Relaxed structures from a DFT study of a Si dangling bond (backed by three O) near the interface of SiO2 on Si0.75Ge0.25(001) strained to Si

They can include metastable forms and reference structures, such as a clean host or a free molecule. Learned potentials proposed many of the starting structures, and made any amorphous part.

A reaction's end (ClGe20H6O69Si113, net moment 1 μB), relaxed in r2SCAN:
209
Lattice="10.8886 0 0 0 10.8886 0 0.5327 0.1803 30.2467" pbc="T T T"
O 8.33 2.698 0.249
O 2.814 8.189 0.158
Si 4.405 4.115 0.648
Si 1.655 7.095 0.597
Si 3.937 9.31 0.632
Si 1.279 1.268 0.711
Si 7.249 1.559 0.766
Si 9.446 3.771 0.831
Si 7.448 7.37 0.769
Si 9.127 9.102 0.769
Si 2.812 5.414 1.853
Si 2.828 0.033 1.971
Si 8.325 5.516 1.967
Si 0.094 8.2 1.966
Si 5.578 8.197 1.95
Si 5.685 2.766 2.058
Si 8.284 10.85 2.113
Si 0.048 2.602 2.178
Si 4.215 1.399 3.326
Si 1.501 4.066 3.32
Si 4.202 6.772 3.267
Si 1.471 9.549 3.344
Si 7.004 4.146 3.4
Si 9.701 6.801 3.376
Si 6.845 9.547 3.418
Si 9.614 1.277 3.525
Si 2.877 2.757 4.711
Ge 5.537 5.443 4.745
Si 2.87 8.17 4.658
Si 8.297 8.183 4.712
Si 8.314 2.755 4.785
Ge 0.141 5.408 4.761
Ge 0.127 10.818 4.842
Ge 5.504 10.909 4.795
Ge 1.536 6.831 6.132
Ge 6.946 6.837 6.148
Si 4.152 9.498 6.145
Ge 1.521 1.393 6.152
Ge 6.931 1.408 6.178
Si 4.193 4.076 6.157
Si 9.664 4.059 6.184
Si 9.611 9.475 6.191
Si 2.872 5.445 7.541
Si 8.305 5.429 7.525
Si 5.545 8.193 7.529
Si 11.005 8.152 7.533
Si 2.845 10.873 7.536
Si 8.295 10.884 7.547
Si 11.018 2.724 7.559
Si 5.55 2.756 7.552
Si 4.187 1.381 8.873
Si 9.64 1.369 8.918
Si 1.516 4.068 8.895
Si 6.951 4.083 8.902
Si 4.207 6.829 8.912
Si 9.653 6.791 8.884
Si 1.478 9.513 8.891
Si 6.918 9.534 8.896
Si 8.297 8.163 10.221
Si 2.885 2.739 10.273
Si 8.302 2.746 10.294
Ge 5.575 5.439 10.294
Ge 11.006 5.403 10.273
Si 2.852 8.2 10.277
Ge 5.527 10.91 10.271
Ge 10.996 10.86 10.299
Si 9.597 9.473 11.649
Ge 1.536 1.372 11.682
Ge 6.893 1.416 11.704
Si 4.221 4.069 11.697
Si 9.659 4.064 11.706
Ge 1.516 6.791 11.676
Ge 6.979 6.833 11.699
Si 4.168 9.568 11.684
Si 10.938 8.103 13.009
Si 5.56 8.239 12.999
Si 8.225 10.825 12.988
Si 11.042 2.72 13.051
Si 2.913 5.433 13.072
Si 8.339 5.433 13.099
Si 2.862 10.906 13.137
Si 5.54 2.784 13.164
Si 9.609 1.29 14.251
Si 1.421 9.431 14.315
Si 1.557 4.059 14.414
Si 4.271 6.89 14.372
Si 6.882 9.531 14.432
Si 6.981 4.136 14.505
Si 9.65 6.801 14.504
Si 4.187 1.422 14.563
Si 10.902 10.754 15.585
Si 8.381 2.655 15.704
Si 2.808 8.162 15.701
Ge 11.093 5.413 15.825
Ge 5.775 5.746 15.84
Si 8.278 8.226 15.807
Si 3.027 2.974 15.948
Ge 5.583 10.922 15.909
O 1.081 0.895 16.288
Si 10.084 3.616 16.99
Si 4.211 4.608 17.077
Si 1.82 6.58 17.125
Si 3.958 9.617 17.096
Si 9.426 9.763 17.1
Si 7.305 1.167 17.153
Si 0.817 2.001 17.445
O 2.325 2.621 17.452
Ge 6.943 7.188 17.499
O 3.033 5.61 17.652
O 8.374 10.911 17.655
H 3.028 10.539 17.804
O 5.028 3.987 18.343
H 9.654 3.98 18.352
O 1.117 7.228 18.443
O 10.004 8.98 18.424
O 6.815 2.022 18.457
Si 5.344 8.572 18.61
O 11.209 1.186 18.755
Si 6.335 3.427 19.098
O 7.562 4.494 19.144
O 9.604 6.435 19.195
Si 10.647 7.69 19.177
Si 8.022 6.048 19.379
O 5.948 9.866 19.449
O 4.76 7.547 19.762
Si 10.932 1.248 20.345
O 5.856 3.149 20.602
O 9.344 1.198 20.717
O 11.061 8.158 20.668
O 0.683 2.636 20.839
Si 5.654 10.426 20.945
O 4.662 0.813 20.998
O 7.755 6.352 20.967
O 0.714 10.801 20.991
O 3.262 2.989 21.247
Si 4.724 2.37 21.433
Si 4.57 7.69 21.37
O 1.607 5 21.586
Si 10.946 9.458 21.627
O 7.048 10.921 21.567
O 3.046 7.297 21.733
Si 8.606 0.272 21.838
Si 1.772 3.38 21.762
O 4.949 9.219 21.774
O 9.361 9.729 21.861
O 5.524 6.683 22.192
Si 7.024 6.133 22.403
Si 2.332 6.09 22.539
O 7.01 4.568 22.854
O 5.236 2.544 22.976
O 0.784 9.175 23.033
O 8.748 0.982 23.275
O 1.456 2.871 23.256
O 3.466 5.252 23.339
O 1.323 6.69 23.64
O 7.698 6.981 23.606
Si 6.233 3.527 23.826
H 4.358 1.396 24.039
H 1.954 3.186 24.017
Si 0.658 8.055 24.188
O 10.009 7.744 24.486
Si 8.094 1.207 24.728
O 7.21 2.566 24.673
Cl 3.651 0.669 24.856
O 5.346 4.374 24.877
Si 3.915 5.12 24.877
Si 8.573 7.227 24.946
O 7.188 10.799 25.131
O 2.763 4.19 25.54
O 1.355 8.561 25.539
O 4.039 6.571 25.56
O 9.315 1.434 25.759
O 8.708 5.819 25.754
O 7.952 8.377 25.91
O 5.434 8.819 25.958
Si 6.87 9.564 26.147
O 0.753 2.692 26.378
Si 4.538 7.655 26.658
Si 2.112 9.403 26.704
Si 2.029 3.569 26.84
Si 10.157 2.238 26.873
O 9.357 3.614 27.215
Si 8.961 5.191 27.228
O 3.24 8.373 27.318
O 3.089 2.637 27.616
O 6.917 10.205 27.641
O 5.274 4.156 27.661
O 1.608 4.805 27.785
O 5.404 6.831 27.763
O 1.027 9.885 27.818
O 10.165 6.041 27.933
O 5.357 1.458 27.994
O 10.357 1.194 28.104
O 7.596 5.349 28.069
Si 4.55 2.828 28.268
Si 6.014 5.444 28.338
Si 6.147 0.24 28.724
Si 0.572 5.539 28.779
Si 10.994 10.765 28.818
O 9.863 9.778 29.441
O 1.376 6.737 29.51
O 5.106 10.189 29.539
H 7.702 7.327 29.578
O 7.219 0.935 29.708
O 10.917 4.455 29.841
O 4.41 3.127 29.857
O 5.76 5.371 29.945
H 2.335 2.397 29.974
O 0.954 0.335 30.111

A reaction's end (ClGe20H6O69Si113, net moment 1 μB), relaxed in r2SCAN:
209
Lattice="10.8886 0 0 0 10.8886 0 0.5327 0.1803 30.2467" pbc="T T T"
O 2.821 8.204 0.148
O 8.338 2.715 0.24
Si 4.415 4.126 0.647
Si 1.661 7.112 0.596
Si 3.944 9.324 0.625
Si 1.301 1.288 0.712
Si 9.159 9.113 0.746
Si 7.257 1.574 0.754
Si 9.455 3.783 0.827
Si 7.466 7.387 0.756
Si 2.816 5.422 1.846
Si 5.59 8.208 1.937
Si 2.84 0.045 1.972
Si 8.336 5.53 1.962
Si 0.107 8.213 1.972
Si 5.698 2.779 2.056
Si 8.298 10.858 2.089
Si 0.052 2.609 2.175
Si 4.229 1.411 3.325
Si 1.508 4.074 3.316
Si 4.213 6.782 3.257
Si 1.483 9.562 3.347
Si 7.016 4.159 3.398
Si 9.711 6.811 3.375
Si 6.861 9.556 3.404
Si 9.618 1.283 3.518
Si 2.885 2.765 4.709
Ge 5.544 5.452 4.741
Si 2.881 8.177 4.654
Si 8.306 8.192 4.708
Si 8.322 2.762 4.782
Ge 0.149 5.414 4.76
Ge 0.132 10.827 4.841
Ge 5.52 10.916 4.788
Ge 1.546 6.838 6.129
Ge 6.953 6.845 6.144
Si 4.165 9.505 6.141
Ge 1.529 1.401 6.15
Ge 6.94 1.415 6.177
Si 4.201 4.083 6.155
Si 9.673 4.064 6.182
Si 9.619 9.481 6.19
Si 8.311 5.434 7.522
Si 2.879 5.45 7.541
Si 5.553 8.198 7.529
Si 11.013 8.156 7.531
Si 2.853 10.877 7.532
Si 8.302 10.89 7.547
Si 0.137 2.729 7.56
Si 5.556 2.761 7.55
Si 4.193 1.384 8.873
Si 9.647 1.373 8.919
Si 1.523 4.073 8.896
Si 6.957 4.087 8.902
Si 4.214 6.834 8.911
Si 9.66 6.794 8.883
Si 1.486 9.517 8.889
Si 6.925 9.538 8.896
Si 8.303 8.165 10.222
Si 2.89 2.741 10.274
Si 8.307 2.748 10.295
Ge 5.58 5.442 10.294
Ge 11.011 5.405 10.274
Si 2.858 8.202 10.278
Ge 5.532 10.912 10.271
Ge 11.003 10.861 10.299
Si 9.603 9.474 11.65
Ge 1.54 1.373 11.684
Ge 6.898 1.417 11.706
Si 4.226 4.07 11.698
Si 9.663 4.065 11.708
Ge 1.52 6.794 11.677
Ge 6.984 6.834 11.701
Si 4.173 9.569 11.686
Si 10.942 8.103 13.012
Si 5.563 8.238 13.003
Si 8.23 10.824 12.991
Si 11.045 2.718 13.054
Si 2.917 5.433 13.074
Si 8.342 5.432 13.101
Si 2.865 10.906 13.14
Si 5.543 2.783 13.165
Si 9.611 1.288 14.258
Si 1.424 9.431 14.32
Si 1.56 4.057 14.415
Si 4.274 6.888 14.377
Si 6.887 9.528 14.436
Si 6.984 4.134 14.508
Si 9.653 6.8 14.507
Si 4.191 1.421 14.565
Si 10.902 10.75 15.594
Si 8.38 2.651 15.71
Si 2.81 8.16 15.706
Ge 11.095 5.41 15.827
Ge 5.775 5.738 15.845
Si 8.278 8.219 15.814
Ge 5.587 10.922 15.91
Si 3.029 2.972 15.952
O 1.079 0.891 16.299
Si 10.083 3.614 16.994
Si 4.212 4.603 17.087
Si 1.819 6.577 17.13
Si 3.963 9.617 17.096
Si 9.425 9.756 17.109
Si 7.305 1.164 17.163
Si 0.816 2 17.453
O 2.323 2.621 17.454
Ge 6.943 7.173 17.505
O 3.033 5.607 17.655
O 8.376 10.907 17.66
H 3.034 10.54 17.806
O 5.024 3.981 18.353
H 9.648 3.983 18.353
O 1.11 7.219 18.447
O 9.999 8.97 18.433
O 6.809 2.013 18.467
Si 5.343 8.561 18.606
O 11.214 1.19 18.768
Si 6.321 3.412 19.122
O 7.55 4.479 19.168
O 9.596 6.42 19.199
Si 10.638 7.674 19.182
Si 8.014 6.032 19.394
O 5.961 9.839 19.456
O 4.736 7.535 19.745
Si 10.925 1.223 20.355
O 5.836 3.128 20.62
O 9.334 1.16 20.713
O 11.047 8.132 20.679
O 0.665 2.599 20.89
O 4.676 0.793 20.986
O 7.755 6.343 20.983
Si 5.654 10.401 20.951
O 0.708 10.769 20.984
O 3.251 2.95 21.258
Si 4.549 7.669 21.354
Si 4.717 2.339 21.471
O 1.599 4.964 21.602
Si 10.944 9.433 21.636
O 7.048 10.876 21.589
O 3.025 7.274 21.719
Si 1.773 3.345 21.79
O 4.932 9.194 21.769
Si 8.603 0.249 21.851
O 9.366 9.711 21.895
O 5.5 6.652 22.164
Si 6.997 6.11 22.405
Si 2.329 6.064 22.536
H 2.763 0.37 22.841
O 6.99 4.548 22.856
O 5.217 2.517 23.004
O 0.798 9.147 23.037
O 8.749 0.987 23.273
O 1.475 2.856 23.298
O 3.474 5.24 23.334
O 7.63 6.969 23.626
O 1.333 6.66 23.653
Si 6.21 3.501 23.829
H 1.956 3.229 24.043
Si 0.633 8.015 24.174
O 9.978 7.698 24.405
Si 8.102 1.219 24.727
O 7.215 2.572 24.685
O 5.347 4.373 24.889
Si 3.923 5.122 24.872
Si 8.553 7.213 24.931
O 7.204 10.807 25.137
O 2.761 4.205 25.542
O 4.039 6.583 25.544
O 1.264 8.506 25.568
Cl 2.941 10.947 25.653
O 9.329 1.45 25.754
O 8.706 5.815 25.752
O 7.987 8.384 25.91
O 5.47 8.813 25.932
Si 6.898 9.566 26.145
O 0.746 2.74 26.398
Si 4.549 7.672 26.63
Si 2.084 9.384 26.634
Si 10.154 2.258 26.876
Si 2.03 3.604 26.852
O 9.335 3.62 27.232
Si 8.953 5.201 27.231
O 3.252 8.436 27.248
O 3.094 2.669 27.621
O 6.92 10.205 27.641
O 5.278 4.176 27.659
O 1.626 4.848 27.793
O 5.378 6.853 27.765
O 1.098 9.967 27.764
O 10.163 6.049 27.931
O 5.362 1.472 27.97
O 10.363 1.206 28.101
O 7.588 5.387 28.067
Si 4.562 2.844 28.264
Si 6.006 5.469 28.337
Si 6.149 0.256 28.712
Si 0.572 5.564 28.781
Si 11.039 10.788 28.794
O 9.937 9.766 29.413
O 1.365 6.771 29.511
O 5.104 10.213 29.531
H 7.717 7.337 29.567
O 7.221 0.957 29.693
O 10.931 4.471 29.841
O 4.441 3.128 29.856
O 5.755 5.394 29.944
H 2.362 2.438 29.997
O 1.002 0.358 30.082

A reaction's end (ClGe20H6O69Si113, net moment 1 μB), relaxed in r2SCAN:
209
Lattice="10.8886 0 0 0 10.8886 0 0.5327 0.1803 30.2467" pbc="T T T"
O 2.817 8.213 0.147
O 8.331 2.723 0.255
Si 4.42 4.127 0.635
Si 1.661 7.114 0.591
Si 3.944 9.331 0.624
Si 1.299 1.314 0.723
Si 9.156 9.119 0.75
Si 7.254 1.58 0.771
Si 7.462 7.393 0.758
Si 9.438 3.797 0.85
Si 2.819 5.424 1.839
Si 5.587 8.215 1.941
Si 2.838 0.055 1.97
Si 8.321 5.541 1.978
Si 0.105 8.215 1.97
Si 5.692 2.787 2.063
Si 8.298 10.863 2.098
Si 0.045 2.623 2.187
Si 4.223 1.418 3.328
Si 1.507 4.085 3.318
Si 4.208 6.786 3.256
Si 1.48 9.568 3.343
Si 7.005 4.166 3.409
Si 9.707 6.82 3.38
Si 6.858 9.562 3.408
Si 9.616 1.289 3.527
Si 2.88 2.773 4.711
Ge 5.534 5.46 4.748
Si 2.877 8.183 4.652
Si 8.302 8.2 4.713
Ge 5.515 0.035 4.79
Si 8.316 2.768 4.787
Ge 0.147 5.423 4.762
Ge 0.131 10.831 4.843
Ge 1.542 6.847 6.131
Ge 6.948 6.852 6.147
Si 4.16 9.511 6.14
Ge 1.524 1.407 6.152
Ge 6.934 1.421 6.181
Si 4.193 4.09 6.16
Si 9.669 4.071 6.183
Si 9.615 9.489 6.193
Si 8.306 5.44 7.523
Si 2.872 5.458 7.543
Si 5.547 8.205 7.53
Si 11.008 8.163 7.533
Si 2.848 10.883 7.532
Si 8.297 10.897 7.549
Si 11.02 2.736 7.561
Si 5.55 2.768 7.553
Si 4.187 1.39 8.873
Si 9.642 1.38 8.92
Si 1.517 4.08 8.897
Si 6.952 4.094 8.903
Si 4.208 6.841 8.912
Si 9.655 6.8 8.884
Si 1.481 9.524 8.89
Si 6.919 9.545 8.897
Si 8.297 8.171 10.222
Si 2.884 2.748 10.274
Si 8.301 2.755 10.295
Ge 5.574 5.448 10.295
Ge 11.004 5.411 10.274
Si 2.852 8.209 10.278
Ge 5.526 10.919 10.271
Ge 10.997 10.868 10.3
Si 9.596 9.48 11.649
Ge 1.534 1.38 11.684
Ge 6.891 1.424 11.705
Si 4.22 4.076 11.698
Si 9.657 4.072 11.709
Ge 1.514 6.8 11.677
Ge 6.979 6.841 11.7
Si 4.167 9.576 11.686
Si 10.936 8.109 13.011
Si 5.558 8.245 13.001
Si 8.222 10.83 12.989
Si 11.038 2.725 13.053
Si 2.91 5.438 13.073
Si 8.335 5.439 13.101
Si 2.859 10.912 13.138
Si 5.536 2.789 13.165
Si 9.603 1.294 14.254
Si 1.418 9.437 14.317
Si 1.552 4.063 14.414
Si 4.268 6.894 14.373
Si 6.88 9.535 14.435
Si 6.977 4.141 14.507
Si 9.646 6.807 14.506
Si 4.184 1.427 14.565
Si 10.895 10.757 15.587
Si 8.374 2.657 15.707
Si 2.806 8.167 15.701
Ge 11.087 5.415 15.825
Ge 5.769 5.746 15.842
Si 8.271 8.227 15.812
Ge 5.579 10.926 15.911
Si 3.021 2.977 15.951
O 1.072 0.904 16.283
Si 10.075 3.62 16.993
Si 4.205 4.61 17.08
Si 1.814 6.584 17.122
Si 3.957 9.62 17.097
Si 9.419 9.766 17.105
Si 7.297 1.171 17.161
Si 0.809 2.003 17.447
O 2.316 2.624 17.453
Ge 6.936 7.183 17.503
O 3.025 5.613 17.649
O 8.367 10.914 17.658
H 3.024 10.543 17.802
O 5.017 3.99 18.346
H 9.636 3.986 18.351
O 1.107 7.231 18.438
O 9.993 8.98 18.429
O 6.804 2.023 18.464
Si 5.331 8.562 18.613
O 11.201 1.176 18.75
Si 6.311 3.42 19.118
O 7.539 4.488 19.174
O 9.596 6.426 19.187
Si 10.635 7.683 19.173
Si 8.013 6.041 19.387
O 5.938 9.841 19.469
O 4.728 7.526 19.744
Si 10.916 1.227 20.338
O 5.811 3.129 20.61
O 9.326 1.151 20.7
O 11.05 8.144 20.667
O 0.659 2.611 20.85
O 4.675 0.78 21.039
O 7.764 6.365 20.974
Si 5.644 10.383 20.974
O 0.714 10.787 20.986
O 3.236 2.903 21.312
Si 4.54 7.646 21.356
Si 4.724 2.334 21.492
Si 10.955 9.443 21.626
O 7.051 10.845 21.597
O 1.571 4.928 21.655
O 3.019 7.23 21.711
Si 8.602 0.244 21.847
Si 1.752 3.311 21.812
O 4.916 9.171 21.777
O 9.38 9.714 21.903
O 5.509 6.641 22.16
Si 7.014 6.121 22.398
Si 2.33 6.033 22.561
O 7.03 4.56 22.849
O 5.258 2.54 23.007
O 0.819 9.153 23.021
O 8.749 1 23.26
O 1.452 2.889 23.338
O 3.493 5.237 23.344
O 7.653 6.991 23.61
O 1.341 6.666 23.668
H 1.968 2.21 23.79
Si 6.244 3.527 23.834
Si 0.647 8.028 24.162
O 9.993 7.736 24.425
Si 8.121 1.238 24.722
O 7.249 2.599 24.693
Cl 3.476 0.71 24.783
O 5.39 4.411 24.886
Si 3.951 5.14 24.879
Si 8.562 7.232 24.925
O 7.227 10.829 25.145
O 4.088 6.632 25.499
O 1.296 8.555 25.543
O 2.826 4.281 25.632
O 9.365 1.455 25.733
O 8.717 5.834 25.742
H 2.816 10.651 25.824
O 7.977 8.392 25.904
O 5.464 8.872 25.959
Si 6.912 9.593 26.151
O 0.784 2.714 26.383
Si 4.579 7.682 26.62
Si 2.086 9.361 26.677
Si 10.182 2.269 26.857
Si 2.057 3.595 26.852
O 9.369 3.634 27.205
Si 8.971 5.21 27.216
O 3.27 8.425 27.266
O 3.102 2.633 27.626
O 5.29 4.164 27.653
O 5.404 6.846 27.744
O 6.958 10.215 27.654
O 1.613 4.794 27.838
O 1.104 9.999 27.775
O 10.178 6.059 27.92
O 5.376 1.46 27.97
O 10.36 1.224 28.097
O 7.605 5.375 28.057
Si 4.571 2.832 28.256
Si 6.021 5.458 28.323
Si 6.166 0.255 28.72
Si 0.571 5.56 28.79
Si 11.029 10.818 28.808
O 9.939 9.782 29.418
O 1.375 6.777 29.499
O 5.116 10.205 29.527
H 7.717 7.335 29.57
O 7.223 0.958 29.712
O 4.455 3.122 29.85
O 10.902 4.506 29.871
O 5.762 5.393 29.93
H 2.361 2.468 30.013
O 0.997 0.388 30.088

A reaction's end (ClGe20H6O69Si113, net moment 1 μB), relaxed in r2SCAN:
209
Lattice="10.8886 0 0 0 10.8886 0 0.5327 0.1803 30.2467" pbc="T T T"
O 8.339 2.722 0.241
O 2.825 8.208 0.152
Si 4.411 4.133 0.645
Si 1.664 7.118 0.6
Si 3.948 9.329 0.629
Si 1.302 1.291 0.708
Si 9.162 9.119 0.745
Si 7.257 1.581 0.753
Si 9.456 3.79 0.831
Si 7.468 7.393 0.759
Si 2.815 5.425 1.849
Si 5.592 8.212 1.941
Si 2.84 0.05 1.973
Si 8.336 5.536 1.965
Si 0.108 8.219 1.975
Si 5.697 2.786 2.054
Si 8.297 10.863 2.088
Si 0.052 2.609 2.174
Si 4.229 1.416 3.325
Si 1.506 4.075 3.318
Si 4.213 6.784 3.259
Si 1.484 9.567 3.349
Si 7.015 4.163 3.4
Si 9.712 6.816 3.378
Si 6.862 9.56 3.406
Si 9.617 1.286 3.52
Si 2.885 2.769 4.711
Ge 5.543 5.455 4.744
Si 2.881 8.181 4.657
Si 8.306 8.196 4.711
Ge 5.519 0.031 4.79
Si 8.321 2.765 4.784
Ge 0.149 5.417 4.762
Ge 0.131 10.831 4.843
Ge 1.546 6.84 6.132
Ge 6.954 6.848 6.147
Si 4.165 9.509 6.143
Ge 1.529 1.404 6.153
Ge 6.94 1.418 6.18
Si 4.2 4.086 6.158
Si 9.672 4.066 6.184
Si 9.62 9.484 6.194
Si 8.311 5.436 7.525
Si 2.878 5.453 7.545
Si 5.553 8.201 7.532
Si 11.013 8.158 7.535
Si 2.852 10.879 7.535
Si 0.136 2.732 7.563
Si 5.556 2.763 7.554
Si 8.302 10.892 7.55
Si 4.193 1.386 8.877
Si 9.647 1.375 8.923
Si 1.523 4.075 8.9
Si 6.957 4.089 8.906
Si 4.213 6.836 8.915
Si 9.66 6.796 8.887
Si 1.486 9.519 8.893
Si 6.925 9.54 8.9
Si 8.303 8.166 10.226
Si 2.89 2.743 10.278
Si 8.307 2.75 10.299
Ge 5.58 5.443 10.298
Ge 11.01 5.407 10.279
Si 2.857 8.204 10.283
Ge 5.531 10.913 10.276
Ge 11.003 10.863 10.303
Ge 1.541 1.375 11.689
Ge 6.897 1.418 11.71
Si 4.225 4.072 11.703
Si 9.663 4.066 11.714
Ge 1.52 6.794 11.683
Ge 6.984 6.835 11.706
Si 9.603 9.474 11.654
Si 4.172 9.57 11.692
Si 10.941 8.103 13.019
Si 5.562 8.238 13.009
Si 8.229 10.824 12.995
Si 11.046 2.72 13.06
Si 2.916 5.433 13.081
Si 8.341 5.433 13.107
Si 2.864 10.906 13.145
Si 5.543 2.785 13.171
Si 9.612 1.287 14.26
Si 1.424 9.431 14.325
Si 1.56 4.057 14.425
Si 4.273 6.887 14.385
Si 6.887 9.528 14.44
Si 6.983 4.135 14.515
Si 9.653 6.799 14.514
Si 4.19 1.423 14.571
Si 10.9 10.749 15.597
Si 8.383 2.651 15.712
Si 2.809 8.16 15.713
Ge 11.094 5.408 15.838
Si 8.277 8.218 15.82
Ge 5.773 5.737 15.856
Ge 5.587 10.922 15.913
Si 3.029 2.971 15.964
O 1.077 0.893 16.301
Si 10.082 3.61 17.005
Si 4.21 4.603 17.101
Si 1.817 6.579 17.141
Si 3.963 9.62 17.099
Si 9.424 9.757 17.114
Si 7.305 1.165 17.163
Si 0.816 1.993 17.463
O 2.322 2.617 17.464
Ge 6.941 7.177 17.514
O 3.03 5.608 17.666
O 8.374 10.907 17.664
H 3.033 10.544 17.807
O 5.021 3.986 18.371
H 9.64 3.98 18.361
O 9.997 8.973 18.44
O 6.81 2.019 18.463
O 1.108 7.223 18.459
Si 5.339 8.566 18.614
O 0.332 1.171 18.774
Si 6.322 3.41 19.13
O 7.546 4.482 19.184
O 9.594 6.422 19.206
Si 10.635 7.678 19.192
Si 8.013 6.035 19.403
O 5.946 9.845 19.471
O 4.729 7.536 19.746
Si 10.928 1.209 20.361
O 5.843 3.102 20.626
O 9.336 1.139 20.713
O 11.037 8.137 20.69
O 0.659 2.59 20.889
O 4.666 0.775 21.041
O 7.756 6.352 20.992
Si 5.651 10.39 20.974
O 0.719 10.766 21.008
O 3.25 2.938 21.234
Si 4.542 7.658 21.356
Si 4.713 2.333 21.48
O 1.6 4.949 21.59
O 7.054 10.855 21.601
O 3.017 7.264 21.715
Si 10.955 9.431 21.66
Si 1.776 3.332 21.78
O 4.933 9.176 21.785
Si 8.605 0.248 21.866
O 9.382 9.719 21.946
O 5.49 6.634 22.158
Si 6.992 6.109 22.409
Si 2.324 6.05 22.527
O 6.99 4.546 22.856
O 5.19 2.54 23.016
O 0.824 9.124 23.049
O 8.733 1.022 23.272
O 1.503 2.831 23.289
O 3.47 5.234 23.329
O 1.318 6.629 23.642
O 7.61 6.969 23.636
Si 6.195 3.517 23.835
H 1.969 3.225 24.033
Si 0.633 7.984 24.178
O 9.972 7.673 24.386
Si 8.088 1.242 24.73
O 7.186 2.583 24.696
O 5.346 4.403 24.892
Si 3.916 5.139 24.87
Si 8.547 7.213 24.932
H 10.349 10.304 25.149
O 7.208 10.818 25.139
O 2.758 4.222 25.546
O 4.026 6.606 25.532
O 1.268 8.428 25.587
Cl 2.868 10.919 25.558
O 9.307 1.503 25.757
O 8.699 5.821 25.763
O 7.998 8.394 25.907
O 5.479 8.821 25.923
Si 6.906 9.574 26.143
O 0.743 2.755 26.4
Si 4.549 7.687 26.62
Si 2.071 9.373 26.613
Si 10.151 2.279 26.886
Si 2.029 3.616 26.854
Si 8.952 5.217 27.245
O 3.265 8.467 27.243
O 9.341 3.639 27.261
O 3.094 2.675 27.616
O 6.923 10.21 27.641
O 5.282 4.179 27.658
O 1.093 9.968 27.744
O 1.625 4.856 27.799
O 5.372 6.857 27.752
O 10.162 6.068 27.941
O 5.357 1.472 27.969
O 10.36 1.208 28.093
O 7.585 5.401 28.079
Si 4.562 2.848 28.261
Si 6 5.478 28.335
Si 6.151 0.261 28.711
Si 0.573 5.577 28.786
Si 11.042 10.79 28.782
O 9.944 9.772 29.412
O 1.369 6.782 29.513
O 5.112 10.217 29.536
H 7.716 7.343 29.571
O 7.223 0.968 29.688
O 10.932 4.484 29.847
O 4.442 3.133 29.853
O 5.741 5.407 29.94
H 2.365 2.45 30.004
O 1.017 0.363 30.062
